Relaxed crystal structures

NaCuHfSe3 (Pnma), relaxed in r2SCAN:
{"group": "Pnma", "cell": {"a": 10.097, "b": 3.814, "c": 13.56}, "sites": [["Na", "4c", 0.7624, 0.25, -0.0046], ["Hf", "4c", 0.0121, 0.25, 0.7487], ["Cu", "4c", 0.2422, 0.25, 0.2193], ["Se", "4c", 0.0472, 0.25, 0.1189], ["Se", "4c", 0.4337, 0.25, 0.1162], ["Se", "4c", 0.2601, 0.25, 0.8297]]}

Ag2CuAsSe4 (I-4), relaxed in PBEsol:
{"group": "I-4", "cell": {"a": 5.876, "c": 10.949}, "sites": [["Ag", "2a", 0, 0, 0], ["Ag", "2c", 0, 0.5, 0.25], ["Cu", "2b", 0, 0, 0.5], ["As", "2d", 0, 0.5, 0.75], ["Se", "8g", 0.2199, 0.2489, 0.6209]]}
